Relaxed structures: P-3m1 PtSe2(0001) on Fd-3m LaRh2(111)

9 cells of PtSe2(0001) on 4 of LaRh2(111), with [1-210] along [10-1]; the film is strained by −3.6% and −3.6% in the plane and +5.9% along its normal. The learned potential PET-MAD placed the film on the substrate, for up to three pairs of terminations. DFT then relaxed up to 6 Å on each side of the interface, with the rest of the substrate held and the rest of the film rigid, and the same atoms of each slab alone.

The interface (24 La, 27 Pt, 48 Rh and 54 Se atoms), relaxed in r2SCAN+rVV10:
153
Lattice="10.7876 0 0 -5.3938 9.3423 0 0 0 43.2" pbc="T T F"
La 0.008 3.122 7.379
La 5.402 3.122 7.379
La -2.688 7.793 7.379
La 2.705 7.793 7.379
Rh 1.336 0.762 8.824
Rh 4.074 0.768 8.831
Rh 6.73 0.762 8.824
Rh 9.467 0.768 8.831
Rh 2.703 3.136 8.83
Rh 8.097 3.136 8.83
Rh -1.36 5.433 8.824
Rh 1.377 5.439 8.831
Rh 4.033 5.433 8.824
Rh 6.771 5.439 8.831
Rh 0.006 7.807 8.83
Rh 5.4 7.807 8.83
La -0.001 3.112 10.575
La 5.393 3.112 10.575
La -2.698 7.784 10.575
La 2.696 7.784 10.575
Rh 2.698 1.554 10.951
Rh 8.092 1.554 10.951
Rh 0.001 6.225 10.951
Rh 5.395 6.225 10.951
La 2.694 4.67 11.573
La 8.088 4.67 11.573
La -0.003 9.341 11.573
La 5.391 9.341 11.573
Rh 2.697 0 13.212
Rh 8.091 0 13.212
Rh -1.348 2.336 13.212
Rh 1.348 2.336 13.212
Rh 4.045 2.336 13.212
Rh 6.742 2.336 13.212
Rh 0 4.671 13.212
Rh 5.394 4.671 13.212
Rh -4.045 7.007 13.212
Rh -1.348 7.007 13.212
Rh 1.348 7.007 13.212
Rh 4.045 7.007 13.212
La 0.002 0.016 14.905
La 5.396 0 14.853
La -2.68 4.663 14.904
La 2.685 4.663 14.903
Rh 5.394 3.14 15.384
Rh -2.72 7.774 15.384
Rh 2.712 7.779 15.385
Rh -0.001 3.116 15.461
La 5.399 6.227 15.925
La 2.687 1.563 16.008
La 8.111 1.564 16.005
La 0.005 6.211 16.005
Rh 5.39 1.58 17.54
Rh -1.369 8.558 17.542
Rh 1.356 8.561 17.543
Rh 4.044 3.872 17.593
Rh 6.737 3.867 17.601
Rh -2.676 6.249 17.601
Rh 2.671 6.249 17.593
Rh -4.026 8.579 17.598
Rh 4.017 8.581 17.599
Rh -0.01 1.568 17.689
Rh -1.346 3.892 17.686
Rh 1.337 3.9 17.686
La 5.383 6.234 19.212
La 2.643 1.6 19.423
La 8.09 1.574 19.421
La -0.006 6.204 19.423
Rh 5.371 0.015 19.589
Rh 7.981 4.74 19.77
Rh 2.799 4.751 19.77
Rh 5.381 9.229 19.772
Se 0.011 3.132 21.639
Se 3.611 3.26 21.773
Se 7.206 3.264 21.783
Se -1.902 6.181 21.783
Se 1.923 6.181 21.774
Se -3.694 9.29 21.778
Se 3.723 9.297 21.779
Se 5.408 0.016 21.894
Se 5.41 6.245 22.141
Pt 1.792 2.105 23.124
Pt 9.028 2.106 23.133
Pt 0.015 5.182 23.129
Pt 5.409 2.128 23.246
Pt -1.814 8.303 23.249
Pt 1.846 8.302 23.248
Pt 3.598 5.198 23.398
Pt 7.22 5.198 23.405
Pt 5.409 8.335 23.402
Se 0.021 1.141 24.58
Se 3.561 1.084 24.561
Se 7.259 1.081 24.564
Se -1.703 4.124 24.583
Se 1.739 4.121 24.576
Se 0.019 7.223 24.563
Se 5.411 4.138 24.742
Se -3.553 7.295 24.745
Se 3.59 7.293 24.742
Se 1.842 -0.001 27.523
Se 5.438 -0.001 27.523
Se 9.034 -0.001 27.523
Se 0.044 3.114 27.523
Se 3.64 3.114 27.523
Se 7.236 3.114 27.523
Se -1.754 6.228 27.523
Se 1.842 6.228 27.523
Se 5.438 6.228 27.523
Pt 1.842 2.075 28.91
Pt 5.438 2.075 28.91
Pt 9.034 2.075 28.91
Pt 0.045 5.189 28.91
Pt 3.64 5.189 28.91
Pt 7.236 5.189 28.91
Pt -1.753 8.303 28.91
Pt 1.842 8.303 28.91
Pt 5.438 8.303 28.91
Se 0.044 1.036 30.299
Se 3.64 1.036 30.299
Se 7.235 1.036 30.299
Se -1.754 4.151 30.299
Se 1.842 4.151 30.299
Se 5.438 4.151 30.299
Se -3.552 7.265 30.299
Se 0.044 7.265 30.299
Se 3.64 7.265 30.299
Se 1.844 0.003 33.129
Se 5.44 0.003 33.129
Se 9.036 0.003 33.129
Se 0.046 3.117 33.129
Se 3.642 3.117 33.129
Se 7.238 3.117 33.129
Se -1.752 6.231 33.129
Se 1.844 6.231 33.129
Se 5.44 6.231 33.129
Pt 1.845 2.08 34.497
Pt 5.441 2.08 34.497
Pt 9.037 2.08 34.497
Pt 0.048 5.194 34.497
Pt 3.643 5.194 34.497
Pt 7.239 5.194 34.497
Pt -1.75 8.309 34.497
Pt 1.846 8.309 34.497
Pt 5.441 8.309 34.497
Se 0.047 1.043 35.89
Se 3.643 1.043 35.89
Se 7.239 1.043 35.89
Se -1.75 4.157 35.89
Se 1.845 4.157 35.89
Se 5.441 4.157 35.89
Se -3.549 7.271 35.89
Se 0.047 7.271 35.89
Se 3.643 7.271 35.89

The strained slab of P-3m1 PtSe2(0001) alone (27 Pt and 54 Se atoms), relaxed in r2SCAN+rVV10:
81
Lattice="10.7876 0 0 -5.3938 9.3423 0 0 0 28" pbc="T T F"
Se 1.816 0.018 6.986
Se 5.412 0.018 6.986
Se 9.008 0.018 6.987
Se 0.018 3.133 6.986
Se 3.614 3.132 6.986
Se 7.21 3.132 6.986
Se -1.779 6.247 6.985
Se 1.816 6.247 6.985
Se 5.412 6.246 6.987
Pt 1.816 2.094 8.366
Pt 5.412 2.094 8.366
Pt 9.008 2.095 8.366
Pt 0.018 5.209 8.366
Pt 3.613 5.209 8.366
Pt 7.211 5.209 8.366
Pt -1.78 8.322 8.366
Pt 1.816 8.322 8.366
Pt 5.412 8.323 8.366
Se 0.018 1.056 9.731
Se 3.615 1.056 9.73
Se 7.21 1.056 9.73
Se -1.779 4.17 9.73
Se 1.816 4.17 9.73
Se 5.412 4.171 9.729
Se -3.577 7.284 9.731
Se 0.018 7.285 9.731
Se 3.615 7.285 9.73
Se 1.817 0.02 12.613
Se 5.413 0.02 12.613
Se 9.009 0.02 12.613
Se 0.019 3.134 12.613
Se 3.615 3.134 12.613
Se 7.211 3.134 12.613
Se -1.779 6.248 12.613
Se 1.817 6.248 12.613
Se 5.413 6.248 12.613
Pt 1.817 2.095 14
Pt 5.413 2.095 14
Pt 9.009 2.095 14
Pt 0.019 5.209 14
Pt 3.615 5.209 14
Pt 7.211 5.209 14
Pt -1.779 8.323 14
Pt 1.817 8.323 14
Pt 5.413 8.323 14
Se 0.018 1.057 15.389
Se 3.614 1.057 15.389
Se 7.21 1.057 15.389
Se -1.78 4.171 15.389
Se 1.816 4.171 15.389
Se 5.412 4.171 15.389
Se -3.577 7.285 15.389
Se 0.018 7.285 15.389
Se 3.614 7.285 15.389
Se 1.819 0.023 18.218
Se 5.415 0.023 18.218
Se 9.01 0.023 18.218
Se 0.021 3.137 18.218
Se 3.617 3.137 18.218
Se 7.213 3.137 18.218
Se -1.777 6.252 18.218
Se 1.819 6.252 18.218
Se 5.414 6.252 18.218
Pt 1.82 2.1 19.587
Pt 5.416 2.1 19.587
Pt 9.012 2.1 19.587
Pt 0.022 5.215 19.587
Pt 3.618 5.215 19.587
Pt 7.214 5.215 19.587
Pt -1.776 8.329 19.587
Pt 1.82 8.329 19.587
Pt 5.416 8.329 19.587
Se 0.022 1.063 20.98
Se 3.618 1.063 20.98
Se 7.214 1.063 20.98
Se -1.776 4.177 20.98
Se 1.82 4.177 20.98
Se 5.416 4.177 20.98
Se -3.574 7.291 20.98
Se 0.022 7.291 20.98
Se 3.618 7.291 20.98

The interface (24 La, 27 Pt, 48 Rh and 54 Se atoms), relaxed in r2SCAN+rVV10:
153
Lattice="10.7876 0 0 -5.3938 9.3423 0 0 0 43.2" pbc="T T F"
Rh 0.007 0 7.21
Rh 5.4 0 7.21
Rh -2.69 4.672 7.21
Rh 2.703 4.672 7.21
La 0 3.104 7.437
La 5.394 3.104 7.437
La -2.697 7.775 7.437
La 2.697 7.775 7.437
Rh 1.365 0.775 9.248
Rh 4.032 0.78 9.244
Rh 6.759 0.775 9.248
Rh 9.426 0.78 9.244
Rh 2.696 3.092 9.239
Rh 8.089 3.092 9.239
Rh -1.332 5.446 9.248
Rh 4.062 5.446 9.248
Rh 1.335 5.451 9.244
Rh 6.729 5.451 9.244
Rh -0.001 7.764 9.239
Rh 5.393 7.764 9.239
La -0.002 3.107 10.84
La 5.392 3.107 10.84
La -2.699 7.778 10.84
La 2.695 7.778 10.84
Rh 2.698 1.551 11.45
Rh 8.092 1.551 11.45
Rh 0.001 6.222 11.45
Rh 5.395 6.222 11.45
La 2.695 4.665 11.978
La 8.089 4.665 11.978
La -0.002 9.336 11.978
La 5.392 9.336 11.978
Rh 2.697 0 13.652
Rh 8.091 0 13.652
Rh -1.348 2.336 13.652
Rh 1.348 2.336 13.652
Rh 4.045 2.336 13.652
Rh 6.742 2.336 13.652
Rh 0 4.671 13.652
Rh 5.394 4.671 13.652
Rh -4.045 7.007 13.652
Rh -1.348 7.007 13.652
Rh 1.348 7.007 13.652
Rh 4.045 7.007 13.652
La 0 0.003 15.259
La 5.388 0.006 15.259
La 2.691 4.676 15.277
La 8.086 4.675 15.259
Rh -2.702 7.789 15.816
Rh 0.004 3.121 15.851
Rh 5.381 3.122 15.857
Rh 2.695 7.78 15.851
La 8.089 1.559 16.344
La 2.698 1.607 16.393
La 0.032 6.214 16.385
La 5.354 6.204 16.386
Rh 5.396 1.546 17.99
Rh -0.021 1.559 17.993
Rh -1.362 3.901 17.975
Rh 1.355 3.904 17.989
Rh 4.039 3.895 17.992
Rh 6.751 3.892 17.991
Rh -2.709 6.202 17.972
Rh 2.703 6.221 17.993
Rh -4.085 8.585 17.962
Rh -1.33 8.582 17.973
Rh 1.333 8.565 17.976
Rh 4.034 8.588 17.99
La 8.07 1.559 19.635
La 2.691 1.007 19.727
La -0.455 6.469 19.711
La 5.836 6.488 19.718
Se -2.702 5.652 21.891
Se -4.528 8.821 21.89
Se -0.869 8.822 21.894
Se -0.874 2.587 22.022
Se 6.266 2.588 22.027
Se 2.699 8.777 22.02
Se 2.698 2.663 22.156
Se 0.972 5.645 22.152
Se 4.419 5.642 22.153
Pt 2.694 0.484 23.41
Pt 6.294 0.499 23.419
Pt 9.885 0.5 23.419
Pt 8.089 3.61 23.418
Pt -0.915 6.735 23.408
Pt 6.303 6.735 23.408
Pt 2.693 6.739 23.548
Pt 0.886 3.61 23.551
Pt 4.502 3.608 23.558
Se -2.702 7.766 24.75
Se 0.888 1.494 24.83
Se 4.496 1.488 24.832
Se 8.085 1.539 24.805
Se -0.951 4.673 24.826
Se 6.335 4.673 24.831
Se 0.854 7.797 24.826
Se 4.525 7.794 24.828
Se 2.688 4.656 24.936
Se -0.936 2.594 27.711
Se 2.66 2.594 27.711
Se 6.256 2.594 27.711
Se -2.733 5.708 27.711
Se 0.862 5.708 27.711
Se 4.458 5.708 27.711
Se -4.531 8.822 27.711
Se -0.936 8.822 27.711
Se 2.66 8.822 27.711
Pt 2.659 0.517 29.098
Pt 6.255 0.517 29.098
Pt 9.851 0.517 29.098
Pt 0.861 3.631 29.098
Pt 4.457 3.631 29.098
Pt 8.053 3.631 29.098
Pt -0.936 6.745 29.098
Pt 2.659 6.745 29.098
Pt 6.255 6.745 29.098
Se 0.861 1.556 30.486
Se 4.457 1.556 30.486
Se 8.053 1.556 30.486
Se -0.937 4.67 30.486
Se 2.659 4.67 30.486
Se 6.255 4.67 30.486
Se -2.735 7.784 30.486
Se 0.861 7.784 30.486
Se 4.457 7.784 30.486
Se -0.932 2.594 33.316
Se 2.664 2.594 33.316
Se 6.26 2.594 33.316
Se -2.73 5.708 33.316
Se 0.866 5.708 33.316
Se 4.462 5.708 33.316
Se -4.527 8.822 33.316
Se -0.932 8.822 33.316
Se 2.664 8.822 33.316
Pt 2.666 0.517 34.684
Pt 6.262 0.517 34.684
Pt 9.858 0.517 34.684
Pt 0.868 3.631 34.684
Pt 4.464 3.631 34.684
Pt 8.06 3.631 34.684
Pt -0.93 6.745 34.684
Pt 2.666 6.745 34.684
Pt 6.262 6.745 34.684
Se 0.868 1.556 36.077
Se 4.464 1.556 36.077
Se 8.06 1.556 36.077
Se -0.93 4.67 36.077
Se 2.666 4.67 36.077
Se 6.262 4.67 36.077
Se -2.728 7.784 36.077
Se 0.868 7.784 36.077
Se 4.464 7.784 36.077
